Relaxed crystal structures

Pb5V3O12F (P63/m), relaxed in r2SCAN:
{"group": "P6_3/m", "cell": {"a": 10.194, "c": 7.431}, "sites": [["Pb", "4f", "1/3", "2/3", 0.0091], ["Pb", "6h", 0.2487, 0.0088, 0.25], ["V", "6h", 0.4024, 0.3752, 0.25], ["O", "6h", 0.1662, 0.6724, 0.25], ["O", "6h", 0.5229, 0.1202, 0.25], ["O", "12i", 0.0882, 0.3456, 0.568], ["F", "2a", 0, 0, 0.25]]}

Sn5Ta3O12F (P63/m), relaxed in r2SCAN:
{"group": "P6_3/m", "cell": {"a": 10.505, "c": 7.611}, "sites": [["Sn", "4f", "1/3", "2/3", 0.04], ["Sn", "6h", 0.2564, 0.0418, 0.25], ["Ta", "6h", 0.4065, 0.3874, 0.25], ["O", "6h", 0.1881, 0.6732, 0.25], ["O", "6h", 0.4956, 0.1034, 0.25], ["O", "12i", 0.0914, 0.3462, 0.5674], ["F", "2a", 0, 0, 0.25]]}

Pb5Sb3O12F (P63/m), relaxed in r2SCAN:
{"group": "P6_3/m", "cell": {"a": 10.607, "c": 7.497}, "sites": [["Pb", "4f", "1/3", "2/3", 0.0107], ["Pb", "6h", 0.2459, 0.0139, 0.25], ["Sb", "6h", 0.4035, 0.3803, 0.25], ["O", "6h", 0.1792, 0.672, 0.25], ["O", "6h", 0.5119, 0.1208, 0.25], ["O", "12i", 0.0928, 0.3432, 0.5561], ["F", "2a", 0, 0, 0.25]]}

Sn5(AsO4)3F (P63/m), relaxed in r2SCAN:
{"group": "P6_3/m", "cell": {"a": 10.032, "c": 7.614}, "sites": [["Sn", "4f", "1/3", "2/3", 0.0243], ["Sn", "6h", 0.2556, 0.0337, 0.25], ["As", "6h", 0.4086, 0.3842, 0.25], ["O", "6h", 0.1685, 0.6576, 0.25], ["O", "6h", 0.5155, 0.1186, 0.25], ["O", "12i", 0.0844, 0.3441, 0.5778], ["F", "2a", 0, 0, 0.25]]}

Pb5(PO4)3F (P63/m), relaxed in r2SCAN:
{"group": "P6_3/m", "cell": {"a": 9.896, "c": 7.41}, "sites": [["Pb", "4f", "1/3", "2/3", 0.0033], ["Pb", "6h", 0.2491, 0.0008, 0.25], ["P", "6h", 0.403, 0.3706, 0.25], ["O", "6h", 0.1444, 0.6603, 0.25], ["O", "6h", 0.5362, 0.121, 0.25], ["O", "12i", 0.0857, 0.3486, 0.5822], ["F", "2a", 0, 0, 0.25]]}

Sn5Nb3O12F (P63/m), relaxed in r2SCAN:
{"group": "P6_3/m", "cell": {"a": 10.487, "c": 7.63}, "sites": [["Sn", "4f", "1/3", "2/3", 0.0418], ["Sn", "6h", 0.2558, 0.0407, 0.25], ["Nb", "6h", 0.405, 0.3855, 0.25], ["O", "6h", 0.189, 0.6748, 0.25], ["O", "6h", 0.4955, 0.1013, 0.25], ["O", "12i", 0.0925, 0.3444, 0.569], ["F", "2a", 0, 0, 0.25]]}

Sn5V3O12F (P63/m), relaxed in r2SCAN:
{"group": "P6_3/m", "cell": {"a": 10.139, "c": 7.485}, "sites": [["Sn", "4f", "1/3", "2/3", 0.034], ["Sn", "6h", 0.2607, 0.0443, 0.25], ["V", "6h", 0.4062, 0.3864, 0.25], ["O", "6h", 0.1787, 0.6683, 0.25], ["O", "6h", 0.5083, 0.1075, 0.25], ["O", "12i", 0.086, 0.3473, 0.5746], ["F", "2a", 0, 0, 0.25]]}

Pb5Ta3O12F (P63/m), relaxed in r2SCAN:
{"group": "P6_3/m", "cell": {"a": 10.659, "c": 7.418}, "sites": [["Pb", "4f", "1/3", "2/3", 0.0164], ["Pb", "6h", 0.2488, 0.0187, 0.25], ["Ta", "6h", 0.4069, 0.3831, 0.25], ["O", "6h", 0.1763, 0.6691, 0.25], ["O", "6h", 0.5107, 0.1186, 0.25], ["O", "12i", 0.0876, 0.3468, 0.5549], ["F", "2a", 0, 0, 0.25]]}

Pb5Nb3O12F (P63/m), relaxed in r2SCAN:
{"group": "P6_3/m", "cell": {"a": 10.644, "c": 7.42}, "sites": [["Pb", "4f", "1/3", "2/3", 0.0166], ["Pb", "6h", 0.2487, 0.0185, 0.25], ["Nb", "6h", 0.4065, 0.3823, 0.25], ["O", "6h", 0.1762, 0.6692, 0.25], ["O", "6h", 0.5108, 0.1185, 0.25], ["O", "12i", 0.0882, 0.3463, 0.5556], ["F", "2a", 0, 0, 0.25]]}
